Relaxed surfaces of Y6InSi2 (Immm)

Miller indices refer to the conventional cell with roughly a = 9.5 Å, b = 9.8 Å, c = 10.3 Å. A slab's termination, or an adsorbate's site, needn't be the most stable one. Unless it was free, the lattice is the bulk crystal's, which may come from another functional.

A (101) slab (8 In, 16 Si and 48 Y atoms, net moment 10 μB), relaxed in r2SCAN:
72
Lattice="8.552 0 0 2.4783 15.9892 0 0 0 29.3329" pbc="T T F"
In 5.626 2.029 8.031
Y 8.188 0.277 8.481
Si 7.466 6.664 8.495
Si 4.488 14.589 8.493
Y 5.086 8.279 8.576
Y 2.693 1.647 9.248
Y 8.231 3.83 9.171
Y 4.879 4.919 9.217
Y 7.385 14.905 9.172
Y 1.748 6.79 9.306
Y 8.124 9.586 9.325
Y 5.341 11.907 9.329
Y 10.513 12.96 9.321
Y 5.852 1.869 11.018
In 2.281 4.273 11.049
Y 2.817 9.857 11.01
In 7.906 12.3 11.032
Si 0.323 1.467 11.113
Si 4.229 7.191 11.12
Si 5.791 9.426 11.133
Si 9.818 15.203 11.114
Y 7.169 6.793 11.325
Y 4.222 14.837 11.308
Y 8.218 3.761 12.876
Y 1.862 6.967 12.895
Y 5.222 11.752 12.887
Y 7.44 14.933 12.865
Y 2.76 1.833 13.091
Y 4.729 4.757 13.073
Y 8.269 9.854 13.074
Y 10.326 12.753 13.084
Y 8.051 0.366 13.797
Y 4.99 8.333 13.803
Si 5.685 1.984 13.866
Si 2.634 9.973 13.852
In 7.693 6.462 14.681
In 4.692 14.493 14.652
Si 4.222 2.981 15.467
Y 1.855 4.599 15.536
Si 9.75 10.981 15.481
Y 7.394 12.621 15.53
Y 7.147 3.132 16.242
Y 2.058 8.201 16.249
Y 5.177 0.208 16.26
Y 4.115 11.101 16.259
Y 7.162 9.203 16.446
Y 10.523 13.987 16.438
Y 1.688 1.205 16.457
Y 4.945 6.022 16.468
Y 8.163 6.117 18.025
Y 5.215 14.161 18.008
Si 1.031 3.499 18.22
Si 2.567 5.751 18.219
Si 6.593 11.528 18.2
Si 8.156 13.764 18.212
In 7.626 0.693 18.284
Y 4.055 3.096 18.314
In 4.479 8.654 18.301
Y 9.568 11.097 18.323
Y 1.871 7.994 20.012
Y 7.044 9.048 20.004
Y 4.261 11.369 20.008
Y 10.637 14.165 20.027
Y 5.027 0.047 20.116
Y 7.213 3.318 20.085
Y 1.675 1.135 20.161
Y 5 6.05 20.16
Si 7.897 6.365 20.84
Y 7.299 12.676 20.757
Si 4.919 14.29 20.838
Y 1.718 4.688 20.852
In 4.28 2.936 21.302

A (101) slab (4 In, 8 Si and 24 Y atoms, net moment 5.7 μB), relaxed in r2SCAN with the first 13 atoms held:
36
Lattice="8.552 0 0 3.0368 7.9946 0 0 0 28.5217" pbc="T T F"
Y 4.942 1.02 12.841
Y 2.708 4.258 12.841
Y 7.808 3.231 13.1
Y 5.793 6.152 13.1
Y 11.073 7.638 13.832
Si 8.714 6.011 13.855
In 2.196 1.515 14.666
Y 4.908 3.386 15.501
Si 7.266 5.013 15.478
Y 10.187 4.872 16.233
Y 8.172 7.793 16.233
Y 8.001 2.01 16.492
Y 4.72 6.766 16.492
In 8.687 5.993 8.039
Si 2.025 1.397 8.503
Y 11.237 7.752 8.518
Y 4.895 1.118 9.163
Y 2.784 4.179 9.163
Y 8.011 3.106 9.28
Y 5.748 6.386 9.28
In 5.35 3.691 11.05
Y 8.914 6.149 11.013
Si 7.329 0.832 11.135
Si 3.38 6.556 11.135
Y 1.727 1.192 11.313
Y 2.705 1.866 18
Si 5.635 2.259 18.209
Si 4.113 4.465 18.209
In 10.565 7.289 18.277
Y 7.121 4.912 18.363
Y 4.95 0 20.046
Y 8.108 1.85 20.046
Y 1.758 4.627 20.046
Y 4.608 6.923 20.046
Si 2.427 1.674 20.837
Y 4.81 3.318 20.77

A (100) slab (6 In, 12 Si and 36 Y atoms, net moment 9.1 μB), relaxed in r2SCAN:
54
Lattice="9.7124 0 0 0 10.3492 0 0 0 29.1076" pbc="T T F"
Y 1.744 0 7.837
Y 7.968 0 7.837
Y 0 3.303 7.906
Y 0 7.046 7.906
Y 2.9 2.732 9.687
Y 6.812 2.732 9.687
Y 2.9 7.617 9.687
Y 6.812 7.617 9.687
Si 0 1.216 9.825
Si 0 9.133 9.825
In 4.856 0 9.875
Si 1.262 5.175 9.866
In 4.856 5.175 9.878
Si 8.45 5.175 9.866
Y 0 3.301 11.747
Y 0 7.049 11.747
Y 1.818 0 11.872
Y 7.895 0 11.872
Y 3.038 5.175 12.464
Y 6.674 5.175 12.464
Y 4.856 1.885 12.602
Y 4.856 8.465 12.602
In 0 0 14.554
Si 3.58 0 14.554
Si 6.133 0 14.554
Y 1.977 2.471 14.554
Y 7.735 2.471 14.554
Si 4.856 3.975 14.554
In 0 5.175 14.554
Si 4.856 6.374 14.554
Y 1.977 7.878 14.554
Y 7.735 7.878 14.554
Y 4.856 1.885 16.506
Y 4.856 8.465 16.506
Y 3.038 5.175 16.644
Y 6.674 5.175 16.644
Y 1.818 0 17.236
Y 7.895 0 17.236
Y 0 3.301 17.361
Y 0 7.049 17.361
In 4.856 0 19.233
Si 1.262 5.175 19.241
In 4.856 5.175 19.229
Si 8.45 5.175 19.241
Si 0 1.216 19.282
Si 0 9.133 19.282
Y 2.9 2.732 19.421
Y 6.812 2.732 19.421
Y 2.9 7.617 19.421
Y 6.812 7.617 19.421
Y 0 3.303 21.201
Y 0 7.046 21.201
Y 1.744 0 21.27
Y 7.968 0 21.27

A (110) slab (8 In, 16 Si and 48 Y atoms, net moment 7 μB), relaxed in r2SCAN:
72
Lattice="10.3492 0 0 0 13.6175 0 0 0 28.9155" pbc="T T F"
In 0 6.751 7.786
In 0 0.451 8.221
Y 0 3.625 8.408
Y 5.175 11.073 8.442
Y 2.868 1.425 8.979
Y 7.481 1.425 8.979
Y 2.487 8.407 8.976
Y 7.862 8.407 8.976
Y 3.272 4.903 9.625
Y 7.078 4.903 9.625
Y 1.835 11.749 9.626
Y 8.515 11.749 9.626
Si 5.175 2.674 10.201
Si 0 9.442 10.16
Y 0 6.349 10.792
Si 3.967 10.381 11.012
Si 6.382 10.381 11.012
Y 5.175 13.15 10.976
Si 1.212 3.598 11.095
Si 9.137 3.598 11.095
Y 0 0.808 11.284
Y 5.175 7.616 11.3
Si 5.175 4.512 11.912
Si 0 11.304 11.942
Y 1.872 9.04 12.41
Y 8.478 9.04 12.41
Y 3.307 2.241 12.458
Y 7.042 2.241 12.458
Y 2.68 5.628 13.058
Y 7.669 5.628 13.058
Y 2.444 12.441 13.112
Y 7.905 12.441 13.112
Y 0 3.33 13.83
Y 5.175 10.188 13.786
In 5.175 7.033 14.419
In 0 7.053 14.448
In 0 0.249 14.497
In 5.175 0.229 14.468
Y 5.175 3.952 15.085
Y 0 10.712 15.13
Y 2.73 8.458 15.804
Y 7.619 8.458 15.804
Y 2.494 1.654 15.857
Y 7.855 1.654 15.857
Y 1.868 5.041 16.458
Y 8.482 5.041 16.458
Y 3.303 11.86 16.505
Y 7.046 11.86 16.505
Si 0 2.77 17.004
Si 5.175 9.596 16.974
Y 5.175 6.474 17.632
Y 0 13.284 17.616
Si 3.962 3.684 17.82
Si 6.387 3.684 17.82
Y 0 7.749 17.94
Si 1.208 10.519 17.904
Si 9.142 10.519 17.904
Y 5.175 0.933 18.123
Si 0 4.608 18.714
Si 5.175 11.458 18.756
Y 1.903 2.379 19.291
Y 8.446 2.379 19.291
Y 3.34 9.15 19.29
Y 7.009 9.15 19.29
Y 2.306 5.857 19.936
Y 8.043 5.857 19.936
Y 2.688 12.492 19.94
Y 7.662 12.492 19.94
Y 5.175 3.657 20.508
Y 0 9.827 20.473
In 5.175 6.831 20.695
In 5.175 0.531 21.129

A (011) slab (4 In, 8 Si and 24 Y atoms, net moment 5.7 μB), relaxed in r2SCAN with the first 14 atoms held:
36
Lattice="8.552 0 0 -3.2253 7.9205 0 0 0 28.4877" pbc="T T F"
Si -2.875 7.685 11.643
Y 4.908 2.45 12.197
In 2.29 4.211 12.461
Y -0.329 5.972 12.726
Si 7.454 0.738 13.28
Y 1.824 1.342 13.756
Y 4.772 5.725 13.756
Y 5.096 0.003 14.732
Y 7.245 3.199 14.732
Si 4.32 2.846 15.069
Y 1.905 4.47 15.594
In -0.841 6.317 16.002
Y 8.19 0.244 16.411
Si 5.774 1.868 16.936
Y -0.531 3.847 7.735
Y 1.564 6.961 7.735
Si -1.18 6.545 8.059
Y 8.238 0.211 8.619
In 5.628 1.966 9.114
Y 2.702 3.935 9.266
Si 0.286 5.559 9.892
Y 2.724 0.521 10.208
Y 5.871 5.201 10.208
Y -0.18 2.7 11.13
Y 2.758 7.069 11.13
Y 2.828 1.481 17.277
Y 5.022 4.743 17.277
Y -0.33 3.377 18.216
Y 2.074 6.952 18.216
Si 2.576 4.019 18.581
Y -1.23 6.579 19.356
In 7.971 0.39 19.681
Y 5.288 2.195 19.792
Si 1.138 4.986 20.252
Y 1.789 2.244 20.705
Y 3.923 5.417 20.705

A (010) slab (6 In, 12 Si and 36 Y atoms, net moment 5 μB), relaxed in r2SCAN with the first 21 atoms held:
54
Lattice="9.545 0 0 0 10.3492 0 0 0 29.3739" pbc="T T F"
Si 0 0 12.012
Y 2.131 5.175 12.506
Y 7.414 5.175 12.506
Y 4.773 2.693 12.698
Y 4.773 7.656 12.698
Y 0 2.482 13.621
Y 0 7.867 13.621
Y 2.641 0 13.813
Y 6.904 0 13.813
Si 4.773 5.175 14.307
In 0 0 15.588
Si 4.773 1.197 15.588
Y 2.847 3.318 15.588
Y 6.698 3.318 15.588
In 0 5.175 15.588
Y 2.847 7.031 15.588
Y 6.698 7.031 15.588
Si 4.773 9.153 15.588
Si 4.773 5.175 16.868
Y 2.641 0 17.362
Y 6.904 0 17.362
Y 2.589 0 7.855
Y 6.956 0 7.855
Y 0 2.522 7.928
Y 0 7.827 7.928
Y 4.773 2.626 8.788
Y 4.773 7.723 8.788
Y 2.036 5.175 9.002
Y 7.509 5.175 9.002
Si 0 0 9.448
In 4.773 5.175 10.579
Y 1.954 1.871 10.744
Y 7.591 1.871 10.744
Y 1.954 8.478 10.744
Y 7.591 8.478 10.744
In 4.773 0 10.755
Si 0 3.965 10.758
Si 0 6.385 10.758
Y 0 2.483 17.586
Y 0 7.866 17.586
Y 4.773 2.739 18.492
Y 4.773 7.61 18.492
Y 2.157 5.175 18.692
Y 7.388 5.175 18.692
Si 0 0 19.201
In 4.773 0 19.954
Si 0 3.983 20.177
Si 0 6.366 20.177
In 4.773 5.175 20.454
Y 1.923 1.884 20.578
Y 7.622 1.884 20.578
Y 1.923 8.465 20.578
Y 7.622 8.465 20.578
Si 0 0 21.641

A (211) slab (6 In, 12 Si and 36 Y atoms, net moment 6.7 μB), relaxed in r2SCAN with the first 21 atoms held:
54
Lattice="8.552 0 0 0.747 14.1732 0 0 0 27.8293" pbc="T T F"
Y 5.712 2.859 11.788
In 6.074 13.892 11.936
Y 5.689 10.753 12.083
Y 8.783 9.066 12.264
Si 4.976 5.97 12.393
Y 0.371 1.953 13.028
Y 7.897 5.474 12.98
Si 3.296 2.277 13.393
Y 8.555 12.545 13.403
Y 3.455 13.566 13.686
In 2.943 10.279 13.915
Y 2.43 6.992 14.143
Si 1.842 4.108 14.436
Y 5.882 8.013 14.426
Y 5.793 0.911 14.849
Y 4.767 4.432 14.802
Si 0.162 0.414 15.436
Y 5.655 11.492 15.565
Y 8.748 9.805 15.746
In 8.364 6.665 15.894
Y 7.979 3.526 16.041
Y 8.926 11.786 7.791
Y 3.393 10.333 7.934
Si 2.772 13.218 8.515
Y 5.642 12.699 9.046
Y 6.66 9.233 9.056
Si 1.086 9.493 9.448
Y 5.58 5.556 9.583
Y 0.395 6.642 9.715
Y 7.962 0.238 10.015
In 8.42 3.537 10.285
Y 2.826 1.191 10.445
Si 8.047 11.487 10.546
Y 3.506 8.166 10.894
Y 2.433 11.727 10.912
Si 6.447 7.656 11.434
Y 2.627 4.568 11.595
Y 2.503 1.792 16.279
Si 7.994 12.897 16.355
Y 3.474 8.821 16.946
Y 2.367 12.353 16.901
Si 6.391 9.15 17.326
Y 2.34 5.204 17.39
In 5.267 2.85 17.519
Y 5.773 6.162 17.823
Y 8.042 0.869 18.263
Y 5.349 13.908 18.272
Si 4.9 11 18.362
Y 8.871 7.892 18.718
Y 7.881 11.442 18.785
Si 3.17 7.32 19.344
In 2.497 13.431 19.737
Y 2.615 10.294 20.002
Y 5.554 8.741 20.06

A (111) slab (8 In, 16 Si and 48 Y atoms, net moment 17.2 μB), relaxed in r2SCAN:
72
Lattice="13.6175 0 0 6.6904 12.3876 0 0 0 25.3307" pbc="T T F"
Y 15.566 7.027 7.814
Si 9.058 11.067 7.803
Si 17.069 9.393 7.876
Y 1.406 1.365 8.126
Y 9.902 4.616 8.055
Y 6.112 10.71 8.109
Y 4.764 0.396 8.194
Y 8.246 1.5 8.186
In 6.747 4.373 8.246
Y 8.84 8.225 8.422
Y 5.35 7.199 8.541
In 13.664 4.28 8.646
Y 14.248 10.302 8.573
Y 12.223 7.319 8.804
Y 3.674 3.957 8.951
Si 16.998 11.496 9.033
Y 11.645 1.692 9.077
Si 10.997 10.028 9.112
Si 3.468 1.438 10.548
Si 9.344 2.951 10.488
Y 8.747 11.313 10.648
Y 16.762 8.99 10.762
Y 8.201 5.691 10.91
Y 6.257 2.61 10.963
Y 15.045 5.835 11.045
Y 11.602 4.779 11.142
In 6.785 8.659 11.208
Y 8.913 0.125 11.32
In 13.616 8.684 11.254
Y 12.217 11.48 11.364
Y 14.32 2.325 11.476
Y 19.01 11.667 11.551
Y 10.473 8.311 11.763
Si 3.501 3.441 11.881
Y 4.846 5.975 11.916
Si 11.16 1.96 11.969
Y 8.889 3.253 13.415
Si 10.235 5.787 13.449
Si 16.193 7.268 13.362
Y 3.263 0.918 13.568
Y 15.034 9.949 13.78
Y 13.033 6.903 13.855
Y 18.441 9.103 14.011
Y 8.209 10.136 13.967
In 13.737 0.545 14.077
In 6.951 0.569 14.123
Y 15.751 4.449 14.189
Y 12.309 3.393 14.286
Y 5.535 3.537 14.42
Y 7.479 6.619 14.368
Y 10.591 0.238 14.568
Y 11.679 10.303 14.683
Si 4.391 6.277 14.843
Si 10.268 7.79 14.783
Si 9.429 11.588 16.218
Y 15.708 7.536 16.254
Si 17.046 10.119 16.298
Y 10.062 5.272 16.38
Y 1.513 1.909 16.527
In 13.69 4.948 16.684
Y 8.386 2.029 16.79
Y 6.179 11.314 16.758
Y 4.896 1.003 16.909
In 6.989 4.855 17.085
Y 5.49 7.728 17.145
Y 8.972 8.832 17.137
Y 12.33 7.863 17.205
Y 14.314 10.905 17.222
Y 3.834 4.612 17.276
Y 11.787 2.201 17.517
Si 11.369 10.549 17.528
Si 16.975 12.223 17.455

A (121) slab (6 In, 12 Si and 36 Y atoms, net moment 8.1 μB), relaxed in r2SCAN with the first 18 atoms held:
54
Lattice="8.552 0 0 -0.9354 14.0477 0 0 0 26.8176" pbc="T T F"
In 2.384 3.971 11.643
Y 1.919 0.638 12.118
Si 1.192 11.828 12.105
Y 5.13 2.17 12.221
Y 4.114 12.589 12.211
Si 7.546 0.502 12.587
Y 5.186 9.229 12.98
Y 5.323 5.615 13.285
Y 8.224 3.224 13.55
In 7.805 7.575 13.64
Y 7.386 11.926 13.729
Y 1.735 9.535 13.994
Y 1.872 5.921 14.299
Si 0.448 0.599 14.692
Y 2.944 2.56 15.068
Y 1.928 12.979 15.058
Y 6.075 0.464 15.161
Si 5.866 3.321 15.174
Y 7.226 7.367 8.079
In -0.597 10.659 8.191
Y 1.914 5.513 8.274
Y 1.954 8.995 8.279
Si 7.854 4.548 8.37
Si 4.308 7.307 8.617
Y 2.707 2.087 9.055
Y 1.979 12.353 9.289
In 5.22 0.405 9.547
Y 5.014 10.1 9.477
Y 5.191 4.667 9.571
Y 7.846 2.268 10.029
Y 7.127 12.864 10.216
Si 5.789 7.424 10.683
Y -0.325 9.405 11.02
Y -0.355 5.717 11.052
Y 2.877 7.264 11.236
Si 2.652 10.138 11.169
In 4.615 11.167 15.585
Y 4.191 7.88 16.039
Si 4.423 5.007 16.118
Y 7.391 5.74 16.209
Y 7.405 9.424 16.241
Si 1.275 7.702 16.588
Y -0.119 2.335 17
Y -0.85 12.907 17.266
Y 1.876 10.447 17.673
In 2.596 0.749 17.799
Y 2.083 5.077 17.775
Y 4.957 2.711 17.9
Y 4.218 13.064 18.173
Si 2.796 7.789 18.677
Y 5.204 6.102 18.885
Si 7.764 10.586 18.9
Y 5.148 9.599 19.032
Y -0.108 7.839 19.172

A (031) slab (8 In, 16 Si and 48 Y atoms, net moment 5.6 μB), relaxed in r2SCAN with the first 29 atoms held:
72
Lattice="9.545 0 0 -4.7725 16.2657 0 0 0 28.6027" pbc="T T F"
Y 2.847 9.61 12.202
Y 6.698 9.61 12.202
Y 0 15.733 12.348
Y 2.641 2.37 12.607
Y 6.904 2.37 12.607
In 0 7.838 12.756
Y -2.641 13.307 12.905
Y 2.641 13.307 12.905
Y 4.773 16.21 13.165
Y 2.847 6.067 13.311
Y 6.698 6.067 13.311
Y 0 10.996 13.83
Si 4.773 4.042 13.944
Si 4.773 8.22 13.978
In 0 2.9 14.301
Si 0 13.845 14.624
Si 4.773 1.758 14.659
Y 4.773 11.069 14.773
Y -1.926 15.998 15.292
Y 1.926 15.998 15.292
Y 0 5.855 15.438
Y -2.131 8.758 15.697
Y 2.131 8.758 15.697
In 4.773 14.227 15.846
Y 2.641 3.43 15.995
Y 6.904 3.43 15.995
Y 4.773 6.332 16.255
Y -1.926 12.455 16.4
Y 1.926 12.455 16.4
Y 4.773 14.488 7.833
Si 0 0.991 8.518
Si 0 5.453 8.801
Y 1.855 3.204 9.045
Y 7.69 3.204 9.045
Y 4.773 9.451 9.274
Y -2.717 12.25 9.61
Y 2.717 12.25 9.61
Y 2.274 6.849 9.793
Y 7.271 6.849 9.793
In 4.773 1.605 10.061
Y 0 9.766 10.166
Y -2.711 15.9 10.157
Y 2.711 15.9 10.157
Y 4.773 4.579 10.782
Si 0 1.801 10.885
In 0 12.855 10.935
Si 4.773 13.977 10.87
Si 4.773 7.464 11.475
Y 0 4.719 11.632
Si 4.773 11.642 11.609
Y 0 1.103 16.969
Si 0 10.407 16.978
Si 0 14.618 17.13
Si 0 3.971 17.745
Si 0 8.076 17.731
In 4.773 9.154 17.701
Y 4.773 1.227 17.803
Y 4.773 12.234 18.383
In 4.773 4.211 18.498
Y 2.06 6.143 18.455
Y 7.485 6.143 18.455
Y -2.563 15.172 18.826
Y 2.563 15.172 18.826
Y -2.026 9.815 19.006
Y 2.026 9.815 19.006
Y 0 12.801 19.411
Y 1.91 2.507 19.601
Y 7.635 2.507 19.601
Si 0 0.372 19.793
Si 0 4.764 20.087
In 0 15.925 20.409
Y 0 7.529 20.791
